Relaxed surfaces of AgMg2AlSe4 (I-42m)

Miller indices refer to the conventional cell with roughly a = 6.0 Å, c = 11.2 Å. A slab's termination, or an adsorbate's site, needn't be the most stable one. Unless it was free, the lattice is the bulk crystal's, which may come from another functional.

A (110) slab (3 Ag, 3 Al, 6 Mg and 12 Se atoms), relaxed in r2SCAN+rVV10 with the first 8 atoms held:
24
Lattice="7.047 0 0 -1.9874 6.7609 0 0 0 25.1188" pbc="T T F"
Se 5.94 0.828 11.422
Mg 3.523 0 11.585
Mg -0.994 3.38 11.585
Se 1.423 4.209 11.749
Ag 0 0 13.697
Se 2.469 0.993 13.697
Al 2.53 3.38 13.697
Se 4.804 4.112 13.697
Se 1.475 4.17 6.86
Se 6.045 0.75 7.457
Mg -0.588 3.24 7.817
Mg 1.786 6.411 7.817
Ag 2.252 3.589 9.267
Se 2.271 0.821 9.506
Se 4.912 4.351 9.506
Al -1.964 6.744 9.461
Se 1.365 4.252 15.578
Mg 3.483 0.033 15.878
Mg 6.01 3.41 15.878
Se 5.911 0.85 15.972
Ag 2.883 3.116 17.37
Al -1.646 6.506 17.407
Se 2.343 0.673 18.068
Se 5.075 4.324 18.068

A (101) slab (6 Ag, 6 Al, 12 Mg and 24 Se atoms), relaxed in r2SCAN+rVV10:
48
Lattice="5.9712 0 0 0 12.7666 0 0 0 30.2333" pbc="T T F"
Se 4.674 4.61 7.785
Se 1.847 10.684 7.796
Ag 0.05 12.285 8.25
Mg 3.247 3.035 8.935
Mg 0.351 8.991 8.97
Se 1.493 6.799 9.144
Se 4.143 0.637 9.371
Al 5.893 5.087 9.684
Al 2.9 11.382 9.811
Se 1.236 3.148 10.405
Se 4.316 9.533 10.415
Mg 2.97 7.402 11.108
Mg 5.926 1.104 11.219
Se 4.608 5.559 11.688
Se 1.529 11.904 11.704
Ag 2.916 3.63 12.4
Ag 5.904 9.905 12.526
Se 1.602 7.976 13.219
Se 4.523 1.65 13.28
Mg 5.952 6.071 13.788
Mg 2.938 12.47 13.787
Se 1.365 4.051 14.549
Se 4.304 10.451 14.564
Al 5.931 2.213 15.131
Al 2.945 8.558 15.102
Se 1.318 0.321 15.669
Se 4.35 6.72 15.685
Mg 2.966 4.7 16.445
Mg 5.924 11.068 16.447
Se 4.588 2.795 17.015
Se 1.538 9.122 16.954
Ag 2.918 0.867 17.708
Ag 5.902 7.141 17.833
Se 1.622 5.212 18.545
Se 4.514 11.634 18.53
Mg 2.94 9.667 19.014
Mg 5.955 3.369 19.125
Se 1.331 1.239 19.818
Se 4.221 7.623 19.828
Al 5.885 12.156 20.422
Al 2.907 5.684 20.549
Se 1.157 10.134 20.862
Se 4.479 3.973 21.089
Mg 3.337 1.781 21.264
Mg 0.261 7.736 21.298
Ag 3.035 11.253 21.984
Se 4.832 0.087 22.438
Se 1.688 6.161 22.448

A (102) slab (6 Ag, 6 Al, 12 Mg and 24 Se atoms), relaxed in r2SCAN+rVV10:
48
Lattice="5.9712 0 0 0 16.4302 0 0 0 24.8519" pbc="T T F"
Se 4.246 12.28 6.844
Se 4.658 8.182 6.95
Se 4.686 3.86 7.273
Se 4.404 16.113 7.339
Mg 3.288 10.068 7.688
Ag 3.407 6.126 7.822
Al 3.345 14.111 7.874
Mg 3.323 1.922 7.963
Mg 5.836 7.947 9.131
Ag 5.645 12.06 9.065
Al 5.887 3.919 9.278
Se 1.524 14.078 9.342
Se 1.283 1.913 9.397
Se 1.325 5.839 9.402
Se 1.441 10.019 9.439
Mg 0.016 16.159 9.369
Se 4.546 3.835 11.285
Se 4.299 8.003 11.265
Mg 2.922 5.829 11.403
Al 2.864 9.903 11.358
Se 4.254 11.873 11.36
Ag 2.934 1.722 11.499
Mg 2.895 14.038 11.542
Se 4.539 15.996 11.491
Mg 5.88 11.847 13.31
Mg 5.907 3.626 13.449
Ag 5.919 7.733 13.353
Se 1.553 9.888 13.361
Se 1.268 14.012 13.492
Al 5.849 15.981 13.494
Se 1.314 1.452 13.587
Se 1.56 5.62 13.567
Se 4.427 15.865 15.413
Se 4.311 3.615 15.45
Se 4.269 7.542 15.455
Mg 3.002 9.726 15.483
Se 4.51 11.807 15.51
Al 2.902 5.536 15.574
Mg 2.851 1.508 15.721
Ag 2.66 13.825 15.787
Mg 0.338 7.532 16.889
Ag 0.422 3.329 17.03
Al 0.359 11.774 16.978
Mg 0.302 15.816 17.164
Se 1.418 9.772 17.513
Se 1.701 5.595 17.579
Se 1.672 1.272 17.902
Se 1.26 13.605 18.008

A (001) slab (3 Ag, 3 Al, 6 Mg and 12 Se atoms), relaxed in r2SCAN+rVV10:
24
Lattice="5.9712 0 0 0 5.9712 0 0 0 31.3261" pbc="T T F"
Se 1.787 1.493 8.571
Se 4.184 4.478 8.571
Mg 0 2.986 9.313
Ag 0 0 9.844
Al 2.986 2.986 9.924
Se 4.445 1.69 11.399
Se 1.526 4.282 11.399
Mg 2.986 0 12.7
Mg 0 2.986 12.983
Se 1.42 1.335 14.279
Se 4.551 4.636 14.279
Al 0 0 15.663
Ag 2.986 2.986 15.663
Se 4.551 1.335 17.047
Se 1.42 4.636 17.047
Mg 0 2.986 18.343
Mg 2.986 0 18.626
Se 1.526 1.69 19.928
Se 4.445 4.282 19.928
Al 2.986 2.986 21.402
Ag 0 0 21.482
Mg 0 2.986 22.013
Se 4.184 1.493 22.755
Se 1.787 4.478 22.755
